Relaxed surfaces of CaZrBi (I4/mmm)

Miller indices refer to the conventional cell with roughly a = 4.4 Å, c = 16.9 Å. A slab's termination, or an adsorbate's site, needn't be the most stable one. Unless it was free, the lattice is the bulk crystal's, which may come from another functional.

A (001) slab (4 Bi, 4 Ca and 4 Zr atoms), relaxed in r2SCAN+rVV10:
12
Lattice="4.4253 0 0 0 4.4253 0 0 0 29.3474" pbc="T T F"
Ca 0 0 7.572
Bi 2.213 2.213 8.176
Zr 2.213 0 10.423
Zr 0 2.213 10.423
Bi 2.213 2.213 12.659
Ca 0 0 13.354
Ca 2.213 2.213 15.993
Bi 0 0 16.688
Zr 2.213 0 18.924
Zr 0 2.213 18.924
Bi 0 0 21.172
Ca 2.213 2.213 21.776
